Relaxed structures from a DFT study of gaseous tBuCHO; name: 2,2-dimethylpropanal

They can include metastable forms and fragments. An ion may have rearranged or come apart. Learned potentials proposed many of the starting structures.

The neutral form of the molecule with SMILES CC(C)(C)C=O (5 C, 10 H and 1 O atoms, singlet), relaxed in ωB97X-D3(BJ):
16
pbc="F F F"
C -0.762 0.082 -1.294
C 0.079 -0.009 -0.008
C 0.34 1.378 0.578
C -0.631 -0.917 1.011
C 1.391 -0.689 -0.378
O 2.49 -0.215 -0.238
H -0.919 -0.911 -1.745
H -1.752 0.509 -1.066
H -0.276 0.728 -2.043
H -0.612 1.864 0.843
H 0.963 1.313 1.483
H 0.871 2.017 -0.143
H -1.619 -0.5 1.262
H -0.786 -1.932 0.609
H -0.049 -1.001 1.943
H 1.269 -1.716 -0.814

The cation of the molecule with SMILES CC(C)(C)C=O (5 C, 10 H and 1 O atoms, charge +1, doublet), relaxed in ωB97X-D3(BJ):
16
pbc="F F F"
C -0.41 0.033 -1.461
C -0.009 0.05 0.008
C 0.678 1.322 0.458
C -1.069 -0.47 0.97
C 1.126 -1.215 0.052
O 2.229 -1.021 0.38
H -0.873 -0.916 -1.769
H -1.166 0.83 -1.578
H 0.428 0.281 -2.13
H -0.079 2.123 0.42
H 1.044 1.254 1.492
H 1.503 1.607 -0.209
H -1.862 0.298 0.992
H -1.526 -1.414 0.637
H -0.692 -0.574 1.999
H 0.678 -2.188 -0.263

The neutral form of the molecule with SMILES CC(C)(C)[C]=O (5 C, 9 H and 1 O atoms, doublet), relaxed in ωB97X-D3(BJ):
15
pbc="F F F"
C -0.949 -0.991 0.629
C 0.132 -0.006 0.158
C 0.992 -0.646 -0.941
C -0.49 1.311 -0.322
C 1.054 0.258 1.362
O 1.276 1.283 1.906
H -1.563 -0.556 1.433
H -1.614 -1.237 -0.214
H -0.5 -1.924 1.001
H 0.36 -0.886 -1.811
H 1.788 0.038 -1.276
H 1.463 -1.575 -0.586
H -1.152 1.122 -1.183
H -1.084 1.782 0.476
H 0.287 2.026 -0.632

The cation of the molecule with SMILES CC(C)(C)[C]=O (5 C, 9 H and 1 O atoms, charge +1, singlet), relaxed in ωB97X-D3(BJ):
15
pbc="F F F"
C -0.927 -1.011 0.633
C 0.093 0.045 0.134
C 1.075 -0.541 -0.913
C -0.602 1.334 -0.374
C 0.893 0.428 1.287
O 1.508 0.721 2.174
H -1.601 -0.598 1.398
H -1.53 -1.298 -0.241
H -0.428 -1.91 1.021
H 0.467 -0.829 -1.783
H 1.816 0.203 -1.24
H 1.588 -1.438 -0.536
H -1.205 1.04 -1.245
H -1.273 1.763 0.384
H 0.127 2.091 -0.698

The anion of the molecule with SMILES CC(C)(C)[C]=O (5 C, 9 H and 1 O atoms, charge -1, singlet), relaxed in ωB97X-D3(BJ):
15
pbc="F F F"
C -0.962 -1.069 0.038
C 0.01 0.099 0.189
C 1.336 -0.215 -0.501
C -0.592 1.385 -0.368
C 0.344 0.331 1.772
O 0.697 -0.715 2.326
H -0.538 -1.967 0.517
H -1.184 -1.299 -1.024
H -1.92 -0.845 0.544
H 1.22 -0.341 -1.597
H 2.064 0.6 -0.327
H 1.768 -1.14 -0.083
H -0.817 1.314 -1.451
H 0.1 2.229 -0.203
H -1.526 1.634 0.168

The neutral form of the molecule with SMILES C[C](C)C=O (4 C, 7 H and 1 O atoms, doublet), relaxed in ωB97X-D3(BJ):
12
pbc="F F F"
C 1.399 0.207 -0.115
C -0.07 0.091 0.096
C -0.837 -0.941 -0.652
C -0.74 0.965 1.01
O -1.948 0.932 1.238
H 1.901 -0.736 0.131
H 1.623 0.411 -1.169
H 1.837 1.001 0.493
H -1.893 -0.902 -0.391
H -0.446 -1.941 -0.434
H -0.725 -0.791 -1.733
H -0.099 1.705 1.526

The cation of the molecule with SMILES C[C](C)C=O (4 C, 7 H and 1 O atoms, charge +1, singlet), relaxed in ωB97X-D3(BJ):
12
pbc="F F F"
C 1.395 0.202 -0.165
C -0.025 0.036 0.027
C -0.816 -0.967 -0.631
C -0.737 0.988 1.005
O -1.909 0.864 1.186
H 1.893 -0.64 -0.644
H 1.419 1.055 -0.883
H 1.912 0.575 0.724
H -1.868 -0.696 -0.732
H -0.801 -1.777 0.137
H -0.354 -1.382 -1.527
H -0.108 1.744 1.502

The anion of the molecule with SMILES C[C](C)C=O (4 C, 7 H and 1 O atoms, charge -1, singlet), relaxed in ωB97X-D3(BJ):
12
pbc="F F F"
C 1.391 0.213 -0.113
C -0.088 0.107 0.112
C -0.826 -0.947 -0.66
C -0.749 0.936 0.989
O -1.984 0.98 1.292
H 1.934 -0.716 0.144
H 1.655 0.429 -1.165
H 1.818 1.017 0.499
H -1.886 -0.906 -0.398
H -0.459 -1.967 -0.446
H -0.736 -0.815 -1.753
H -0.07 1.67 1.498

The neutral form of the molecule with SMILES [CH2]C(C)(C)C=O (5 C, 9 H and 1 O atoms, doublet), relaxed in ωB97X-D3(BJ):
15
pbc="F F F"
C 0.307 -0.256 -1.519
C -0.001 -0.041 -0.066
C 1.148 -0.51 0.83
C -0.376 1.425 0.204
C -1.249 -0.903 0.181
O -1.271 -1.923 0.822
H 0.901 -1.121 -1.828
H -0.191 0.338 -2.291
H 0.875 -0.417 1.892
H 1.387 -1.566 0.64
H 2.047 0.097 0.641
H 0.474 2.083 -0.035
H -0.642 1.575 1.263
H -1.232 1.74 -0.415
H -2.176 -0.52 -0.318

The cation of the molecule with SMILES [CH2]C(C)(C)C=O (5 C, 9 H and 1 O atoms, charge +1, singlet), relaxed in ωB97X-D3(BJ):
15
pbc="F F F"
C -0.615 0.021 1.003
C 0.126 -0.423 -0.183
C -0.441 -0.185 -1.491
C 1.468 -0.993 -0.036
C -0.741 1.59 1.041
O -0.668 2.293 0.081
H -1.668 -0.312 0.962
H -0.162 -0.314 1.947
H -0.248 0.925 -1.553
H -1.536 -0.265 -1.538
H 0.076 -0.681 -2.322
H 1.985 -0.663 0.876
H 1.276 -2.084 0.087
H 2.085 -0.884 -0.939
H -0.937 1.974 2.065

The anion of the molecule with SMILES [CH2]C(C)(C)C=O (5 C, 9 H and 1 O atoms, charge -1, singlet), relaxed in ωB97X-D3(BJ):
15
pbc="F F F"
C -0.944 -0.223 1.063
C 0.056 -0.036 -0.068
C -0.464 -0.087 -1.485
C 1.428 -0.641 0.139
C -0.373 1.186 0.777
O -1.119 2.167 0.305
H -0.621 -0.807 1.939
H -1.996 -0.359 0.784
H -1.33 0.591 -1.565
H -0.761 -1.11 -1.793
H 0.303 0.273 -2.197
H 1.783 -0.465 1.169
H 1.429 -1.739 -0.028
H 2.171 -0.196 -0.55
H 0.438 1.446 1.51
